Relaxed structures: C2/m SrBi2O4(100) on P42/mnm MgF2(110)

3 cells of SrBi2O4(100) on 4 of MgF2(110), with [001] along [001]; the film is strained by +0.3% and −0.3% in the plane and +0.2% along its normal. The learned potential PET-MAD placed the film on the substrate, for up to three pairs of terminations. DFT then relaxed up to 6 Å on each side of the interface, with the rest of the substrate held and the rest of the film rigid, and the same atoms of each slab alone.

The interface (24 Bi, 96 F, 48 Mg, 48 O and 12 Sr atoms), relaxed in r2SCAN+rVV10:
228
Lattice="6.0533 0 0 0 12.9721 0 0 0 50.4" pbc="T T F"
F 3.024 0.006 6.69
F 6.051 0.006 6.69
F 3.024 6.492 6.69
F 6.051 6.492 6.69
Mg 1.512 0.001 7.841
Mg 4.538 0.001 7.841
Mg 1.512 6.487 7.841
Mg 4.538 6.487 7.841
F 1.515 2.018 7.888
F 4.542 2.018 7.888
F 1.515 4.469 7.877
F 4.542 4.469 7.877
F 1.515 8.504 7.888
F 4.542 8.504 7.888
F 1.515 10.955 7.877
F 4.542 10.955 7.877
Mg 0.002 3.244 8.096
Mg 3.028 3.244 8.096
Mg 0.002 9.73 8.096
Mg 3.028 9.73 8.096
F 3.025 6.482 9.247
F 6.051 6.482 9.247
F 3.025 12.968 9.247
F 6.051 12.968 9.247
F 0 3.248 10.003
F 3.027 3.248 10.003
F 0 9.734 10.003
F 3.027 9.734 10.003
Mg 0 0 11.219
Mg 3.027 0 11.219
Mg 0 6.486 11.219
Mg 3.027 6.486 11.219
F 1.514 1.288 11.252
F 4.54 1.288 11.252
Mg 1.513 3.245 11.3
Mg 4.54 3.245 11.3
F 1.514 5.201 11.258
F 4.541 5.201 11.258
F 1.514 7.774 11.252
F 4.54 7.774 11.252
Mg 1.513 9.731 11.3
Mg 4.54 9.731 11.3
F 1.514 11.687 11.258
F 4.541 11.687 11.258
F 0 3.243 12.55
F 3.027 3.243 12.55
F 0 9.729 12.55
F 3.027 9.729 12.55
F 0 0 13.234
F 3.027 0 13.234
F 0 6.486 13.234
F 3.027 6.486 13.234
Mg 1.513 0 14.514
Mg 4.54 0 14.514
F 1.513 1.963 14.514
F 4.54 1.963 14.514
Mg 0 3.243 14.514
Mg 3.027 3.243 14.514
F 1.513 4.523 14.514
F 4.54 4.523 14.514
Mg 1.513 6.486 14.514
Mg 4.54 6.486 14.514
F 1.513 8.45 14.514
F 4.54 8.45 14.514
Mg 0 9.729 14.514
Mg 3.027 9.729 14.514
F 1.513 11.009 14.514
F 4.54 11.009 14.514
F 0 0 15.793
F 3.027 0 15.793
F 0 6.486 15.793
F 3.027 6.486 15.793
F 0 3.243 16.477
F 3.027 3.243 16.477
F 0 9.729 16.477
F 3.027 9.729 16.477
Mg 0 0 17.757
Mg 3.027 0 17.757
F 1.513 1.28 17.757
F 4.54 1.28 17.757
Mg 1.513 3.243 17.757
Mg 4.54 3.243 17.757
F 1.513 5.206 17.757
F 4.54 5.206 17.757
Mg 0 6.486 17.757
Mg 3.027 6.486 17.757
F 1.513 7.766 17.757
F 4.54 7.766 17.757
Mg 1.513 9.729 17.757
Mg 4.54 9.729 17.757
F 1.513 11.693 17.757
F 4.54 11.693 17.757
F 0 3.243 19.036
F 3.027 3.243 19.036
F 0 9.729 19.036
F 3.027 9.729 19.036
F 0 0 19.72
F 3.027 0 19.72
F 0 6.486 19.72
F 3.027 6.486 19.72
Mg 1.49 0 21.025
Mg 4.572 0 21.013
F 1.513 1.96 21.008
F 4.542 1.959 21.003
Mg 3.027 3.242 20.992
Mg 6.052 3.242 21.007
F 1.511 4.522 21.012
F 4.539 4.524 21.004
Mg 1.481 6.486 21.017
Mg 4.561 6.486 21.019
F 1.511 8.45 21.013
F 4.539 8.448 21.005
Mg 3.027 9.731 20.992
Mg 6.052 9.73 21.007
F 1.513 11.013 21.007
F 4.542 11.013 21.003
F 3.043 0 22.258
F 3.014 6.486 22.251
F 0.001 0 22.383
F 6.043 6.486 22.367
F 3.033 3.23 22.956
F 6.047 3.23 22.964
F 3.033 9.743 22.956
F 6.047 9.743 22.964
Mg 3.063 0 24.138
Mg 2.995 6.486 24.134
Mg 4.531 3.235 24.28
Mg 1.522 3.274 24.253
Mg 1.522 9.698 24.253
Mg 4.531 9.738 24.28
F 1.591 1.268 24.363
F 1.503 5.25 24.381
F 4.47 5.229 24.351
F 1.503 7.723 24.38
F 4.47 7.744 24.351
F 1.591 11.705 24.364
F 4.535 1.242 24.46
F 4.535 11.731 24.461
Mg 5.982 6.486 24.633
Mg 0.065 0 24.664
F 0 3.268 25.466
F 3.028 3.304 25.502
F 0.001 9.705 25.466
F 3.028 9.668 25.502
O 0.369 0.001 26.719
O 5.834 6.486 26.722
Bi 1.451 2.134 27.501
Bi 1.799 6.486 27.457
Bi 1.451 10.837 27.503
Bi 4.942 4.303 27.814
Bi 4.942 8.668 27.814
Bi 4.589 0 27.904
O 1.051 4.334 27.927
O 1.051 8.637 27.925
O 5.426 2.166 28.116
O 5.425 10.805 28.115
O 2.271 1.874 29.361
O 2.267 11.092 29.365
O 2.147 6.487 29.453
O 4.87 4.496 29.838
O 4.871 8.474 29.838
O 5.002 -0.001 29.871
Sr 1.208 4.357 30.574
Sr 1.209 8.622 30.572
Sr 1.223 0.002 30.716
Sr 4.157 2.182 30.966
Sr 4.156 10.786 30.967
Sr 4.08 6.484 31.121
O 0.462 2.208 31.715
O 0.465 6.491 31.722
O 0.461 10.774 31.716
O 3.105 4.314 32.242
O 3.105 8.638 32.242
O 3.105 12.962 32.242
Bi 0.565 2.177 33.721
Bi 0.565 6.501 33.721
Bi 0.565 10.825 33.721
O 5.934 0.008 33.875
O 4.454 2.16 33.873
O 5.934 4.332 33.875
O 4.454 6.484 33.873
O 5.934 8.656 33.875
O 4.454 10.808 33.873
Bi 3.805 4.315 34.161
Bi 3.805 8.639 34.161
Bi 3.805 12.963 34.161
Bi 0.909 0.003 37.062
Bi 0.909 4.327 37.062
Bi 0.909 8.652 37.062
O 0.258 2.163 37.349
O 4.832 4.313 37.346
O 0.258 6.487 37.349
O 4.832 8.637 37.346
O 0.258 10.811 37.349
O 4.832 12.961 37.346
Bi 4.149 2.139 37.498
Bi 4.149 6.463 37.498
Bi 4.149 10.787 37.498
O 1.608 0.003 38.98
O 1.608 4.327 38.98
O 1.608 8.651 38.98
O 4.226 2.146 39.513
O 4.226 6.47 39.513
O 4.226 10.794 39.513
Sr 0.574 2.156 40.147
Sr 0.574 6.48 40.147
Sr 0.574 10.804 40.147
Sr 3.455 4.314 40.662
Sr 3.455 8.638 40.662
Sr 3.455 12.962 40.662
O 5.865 4.316 41.297
O 5.865 8.64 41.297
O 5.865 12.964 41.297
O 2.406 2.153 41.823
O 2.406 6.477 41.823
O 2.406 10.801 41.823
Bi 5.908 4.313 43.309
Bi 5.908 8.637 43.309
Bi 5.908 12.961 43.309
O 5.225 2.151 43.403
O 3.748 4.313 43.425
O 5.225 6.475 43.403
O 3.748 8.637 43.425
O 5.225 10.799 43.403
O 3.748 12.961 43.425
Bi 3.11 2.152 43.725
Bi 3.11 6.476 43.725
Bi 3.11 10.8 43.725

The strained slab of C2/m SrBi2O4(100) alone (24 Bi, 48 O and 12 Sr atoms), relaxed in r2SCAN+rVV10:
84
Lattice="6.0533 0 0 0 12.9721 0 0 0 30.24" pbc="T T F"
Bi 1.564 2.163 6.993
Bi 1.564 6.487 6.994
Bi 1.564 10.811 6.993
O 0.941 0 7.319
O 0.941 4.324 7.319
O 0.942 8.649 7.319
O 5.516 2.162 7.356
O 5.516 6.486 7.356
O 5.515 10.81 7.356
Bi 4.831 0 7.451
Bi 4.831 4.324 7.451
Bi 4.831 8.648 7.451
O 2.317 2.163 8.875
O 2.317 6.487 8.875
O 2.317 10.811 8.875
O 4.891 0 9.456
O 4.891 4.324 9.456
O 4.891 8.649 9.456
Sr 1.257 0.003 10.059
Sr 1.257 4.327 10.059
Sr 1.257 8.652 10.059
Sr 4.136 2.161 10.596
Sr 4.136 6.485 10.596
Sr 4.136 10.809 10.596
O 0.494 2.169 11.218
O 0.494 6.493 11.218
O 0.494 10.817 11.218
O 3.096 4.317 11.75
O 3.096 8.641 11.75
O 3.096 12.965 11.75
Bi 0.556 2.18 13.229
Bi 0.556 6.504 13.229
Bi 0.556 10.828 13.229
O 5.925 0.011 13.383
O 4.445 2.163 13.381
O 5.925 4.335 13.383
O 4.445 6.487 13.381
O 5.925 8.659 13.383
O 4.445 10.812 13.381
Bi 3.796 4.319 13.669
Bi 3.796 8.643 13.669
Bi 3.796 12.967 13.669
Bi 0.9 0.007 16.57
Bi 0.9 4.331 16.57
Bi 0.9 8.655 16.57
O 0.25 2.166 16.857
O 4.824 4.316 16.854
O 0.25 6.49 16.857
O 4.824 8.64 16.854
O 0.25 10.814 16.857
O 4.824 12.964 16.854
Bi 4.14 2.142 17.006
Bi 4.14 6.466 17.006
Bi 4.14 10.79 17.006
O 1.599 0.007 18.488
O 1.599 4.331 18.488
O 1.599 8.655 18.488
O 4.217 2.149 19.021
O 4.217 6.473 19.021
O 4.217 10.797 19.021
Sr 0.565 2.159 19.654
Sr 0.565 6.483 19.654
Sr 0.565 10.807 19.654
Sr 3.446 4.317 20.17
Sr 3.446 8.641 20.17
Sr 3.446 12.965 20.17
O 5.856 4.319 20.805
O 5.856 8.643 20.805
O 5.856 12.967 20.805
O 2.398 2.156 21.331
O 2.398 6.481 21.331
O 2.398 10.805 21.331
Bi 5.899 4.316 22.817
Bi 5.899 8.64 22.817
Bi 5.899 12.964 22.817
O 5.216 2.155 22.911
O 3.74 4.317 22.932
O 5.216 6.479 22.911
O 3.74 8.641 22.932
O 5.216 10.803 22.911
O 3.74 12.965 22.932
Bi 3.101 2.155 23.232
Bi 3.101 6.479 23.232
Bi 3.101 10.803 23.232
